Relaxed structures from a DFT study of C on Si's site next to F on O's site in SiO2 (P3221)

They can include metastable forms, forms that only their symmetry keeps from distorting, and reference structures, such as a clean host or a free molecule. Many lattices were held, and may come from another functional. Learned potentials proposed many of the starting structures, and made any amorphous part.

A supercell with the defect (1 C, 1 F, 95 O and 47 Si atoms, charge -1), relaxed in r2SCAN:
144
Lattice="-12.2981 4.2602 0 -2.4596 -12.7805 0 7.3788 4.2602 10.8321" pbc="T T T"
Si -6.042 -10.494 0.023
Si -13.405 -6.16 0.066
Si -1.165 -2.056 0.075
Si -6.209 -2.018 0.058
O -4.551 -10.275 0.594
O -7.102 -6.071 0.595
O -2.22 -5.924 0.629
O -7.046 2.464 0.639
O -9.631 -1.815 0.674
O -4.724 -1.823 0.655
O -12.009 -5.794 0.789
O -12.023 2.354 0.779
O -12.144 -2.582 0.949
O -9.592 -6.754 1.029
O -4.647 -6.774 1.123
O -9.516 1.669 1.074
O -2.119 -10.992 1.197
O -7.213 -2.528 1.226
O -2.227 -2.514 1.198
O -4.555 1.96 1.271
Si -1.218 -6.559 1.739
Si -3.603 -10.806 1.793
Si -6.099 -6.529 1.776
Si -3.695 -2.272 1.807
Si -10.933 -6.394 1.879
Si -8.653 -2.163 1.91
Si -10.915 1.878 1.864
Si -6.047 2.127 1.858
O -1.924 -7.897 2.309
O -11.518 -7.834 2.373
O -1.693 0.568 2.365
O -6.6 -7.895 2.462
O -4.164 -3.649 2.484
O -11.333 0.494 2.582
O -6.428 0.748 2.586
O -8.464 -0.843 2.806
O -1.022 -5.469 2.907
O -6.027 -5.41 2.939
O -9.266 -3.289 2.853
O -3.659 -1.099 2.919
O -3.619 -9.741 3.01
O 1.525 -1.213 2.978
O -6.135 3.311 2.959
O -10.634 -5.463 3.131
F 0.444 -7.769 3.419
Si -2.698 -8.537 3.573
Si -7.576 -8.416 3.643
Si -5.099 -4.29 3.629
Si -2.583 -0.079 3.552
Si -7.493 0.118 3.622
Si -9.926 4.296 3.559
Si 0.081 -4.581 3.685
Si -10.341 -3.947 3.931
O 1.382 1.144 4.197
O -3.649 -7.438 4.276
O -8.394 -7.191 4.291
O -6.061 -3.169 4.273
O -3.393 1.071 4.34
O -8.415 1.266 4.276
O -0.772 -3.48 4.515
O -1.594 -0.91 4.515
O 1.046 -5.452 4.628
O -1.687 -9.129 4.691
O -4.212 3.59 4.741
O -4.122 -4.905 4.764
O -6.666 -0.649 4.775
O -8.954 3.783 4.753
O -9.31 -4.701 5.05
C 1.493 -6.624 5.304
Si 1.314 2.28 5.346
Si -3.622 -6.295 5.424
Si -1.07 -2.162 5.383
Si -6.159 -2.036 5.42
Si -3.593 2.262 5.411
Si -8.468 2.4 5.42
Si -8.627 -6.094 5.474
O -2.118 -6.167 5.996
O 2.749 2.529 6.043
O -7.156 -5.839 6.134
O -9.736 -1.867 6.079
O -4.689 -1.813 6.052
O 0.3 -1.687 6.091
O -7 2.579 6.058
O -2.163 2.625 6.064
O 0.444 -7.019 6.246
O -2.183 -2.537 6.494
O 0.295 1.772 6.492
O -4.669 -6.679 6.598
O -7.189 -2.512 6.563
O 2.814 -2.315 6.588
O -4.582 1.734 6.581
O -7.105 5.983 6.612
Si -0.937 -6.643 7.012
Si -6.128 -6.41 7.244
Si -8.661 -2.284 7.201
Si -3.623 -2.286 7.168
Si 1.34 -2.182 7.219
Si -6.039 2 7.221
Si 3.731 2.016 7.227
Si -1.132 2.057 7.173
O -1.463 -7.96 7.831
O 0.903 -3.606 7.814
O -6.61 0.621 7.831
O -1.665 0.657 7.769
O -4.206 4.969 7.844
O -4.11 -3.656 7.866
O 3.139 0.661 7.876
O 3.232 -7.886 7.991
O -0.829 -5.477 8.144
O 3.757 -5.343 8.297
O -3.524 -1.133 8.293
O -0.998 3.166 8.335
O 1.307 -1.115 8.425
O -5.971 3.098 8.402
O 3.823 3.106 8.421
O -6.016 -5.343 8.461
Si -0.051 -4.299 8.911
Si -2.574 0 8.932
Si -7.579 0.015 8.984
Si -5.069 4.279 9.022
Si -0.037 4.299 8.97
Si 2.296 -8.556 9.113
Si -5.026 -4.222 9.073
Si 2.22 0.049 9.055
O -0.966 5.491 9.541
O -1.056 -3.211 9.579
O 3.821 -3.056 9.617
O -3.502 1.143 9.578
O -5.865 -3.028 9.748
O 1.235 1.153 9.695
O -6.03 5.362 9.728
O 1.326 -7.464 9.806
O -1.619 -0.666 10.049
O 0.854 -4.893 10.111
O -4.076 3.656 10.133
O -4.091 -4.868 10.216
O -6.662 -0.603 10.168
O 3.168 -0.564 10.21
O 5.726 3.596 10.249
O 0.729 3.658 10.247
Si -1.161 -2.06 10.729
Si 3.725 -1.959 10.805
Si -3.655 2.228 10.764
Si -1.113 6.504 10.795
